Relaxed point defects in Sr2AgAsTe (P63/mmc)

Each is one defect in a periodic cell, named by the atoms that it adds and removes. Nearby atoms may have rearranged, and its site needn't be the most stable one. Unless it was free, the lattice is the bulk crystal's, which may come from another functional.

One Te vacancy (Ag14As14Sr28Te13), relaxed in r2SCAN+rVV10:
69
Lattice="-9.1408 -7.9162 0 11.426 -3.9581 0 0 0 16.1537" pbc="T T T"
Te -4.593 -7.91 0.001
Te 0.006 -7.939 0.001
Te 4.554 -7.933 -0.001
Te 6.878 -3.964 -0.001
Te -2.269 -3.941 0.001
Te 2.279 -3.936 -0.001
Sr 2.284 -9.28 1.96
Sr -2.297 -9.236 1.977
Sr -4.565 -5.267 1.977
Sr 0.006 -5.287 1.977
Sr 4.57 -5.277 1.972
Sr 9.18 -5.256 1.96
Sr 2.248 -1.296 1.96
As -0.004 -10.555 4.028
Ag -4.575 -7.915 4.031
Ag 0.001 -7.92 4.031
Ag 4.571 -7.914 4.029
As -6.854 -6.594 4.028
As -2.285 -6.597 4.031
As 2.285 -6.602 4.019
As 6.86 -6.594 4.019
Ag -2.282 -3.955 4.031
Ag 2.287 -3.959 4.029
Ag 6.854 -3.959 4.029
As 0.002 -2.642 4.028
As 4.566 -2.636 4.019
Ag 0 0 3.961
Sr -2.291 -9.234 6.103
Sr 2.286 -9.245 6.093
Sr -4.566 -5.274 6.103
Sr 0.001 -5.283 6.103
Sr 4.57 -5.277 6.099
Sr 9.149 -5.272 6.093
Sr 2.277 -1.315 6.093
Te -4.575 -7.915 8.078
Te 0.001 -7.921 8.078
Te 4.567 -7.919 8.075
Te -2.282 -3.955 8.078
Te 2.285 -3.954 8.075
Te 6.86 -3.96 8.075
Te 0 0 8.077
Sr 0.009 -10.559 10.061
Sr -6.864 -6.602 10.061
Sr -2.285 -6.597 10.054
Sr 2.284 -6.591 10.051
Sr 6.851 -6.601 10.051
Sr 0 -2.629 10.061
Sr 4.576 -2.641 10.051
As -2.281 -9.238 12.135
As 2.283 -9.232 12.126
Ag -4.569 -7.916 12.125
Ag -0.001 -7.915 12.125
Ag 4.567 -7.919 12.122
As -4.575 -5.28 12.135
As 0 -5.272 12.135
As 4.57 -5.277 12.123
As 9.139 -5.281 12.126
Ag -2.285 -3.96 12.125
Ag 2.284 -3.954 12.122
Ag 6.86 -3.959 12.122
As 2.289 -1.319 12.126
Ag 0 0 12.193
Sr 0.038 -10.578 14.193
Sr -6.894 -6.618 14.193
Sr -2.285 -6.597 14.182
Sr 2.279 -6.587 14.176
Sr 6.85 -6.607 14.176
Sr 0.001 -2.595 14.193
Sr 4.582 -2.638 14.176
